Relaxed structures: Im-3m Na(100) on Fm-3m ThSe(100)

1 cell of Na(100) on 1 of ThSe(100), with [010] along [011]; the film is strained by +0.2% and +0.2% in the plane and +0.3% along its normal. The learned potential PET-MAD placed the film on the substrate, for up to three pairs of terminations. DFT then relaxed up to 6 Å on each side of the interface, with the rest of the substrate held and the rest of the film rigid, and the same atoms of each slab alone.

The interface (Na6Se4Th4), relaxed in r2SCAN+rVV10:
14
Lattice="4.1905 0 0 0 4.1905 0 0 0 35.84" pbc="T T F"
Se 0.02 4.12 6.624
Th 2.115 2.022 7.231
Th 0.011 4.158 9.719
Se 2.107 2.063 10.085
Se 0.004 4.178 12.687
Th 2.098 2.083 13.061
Th 4.178 0.012 15.635
Se 2.084 2.106 16.205
Na 0.016 2.102 18.772
Na 2.11 0.003 20.784
Na 0.009 2.095 22.988
Na 2.102 4.189 25.268
Na 4.188 2.083 27.35
Na 2.094 4.182 29.46

The strained slab of Im-3m Na(100) alone (Na6), relaxed in r2SCAN+rVV10:
6
Lattice="4.1905 0 0 0 4.1905 0 0 0 24" pbc="T T F"
Na 4.189 2.088 6.555
Na 2.092 4.182 8.693
Na 4.185 2.084 10.857
Na 2.09 4.179 13.049
Na 4.176 2.073 15.13
Na 2.082 4.172 17.24
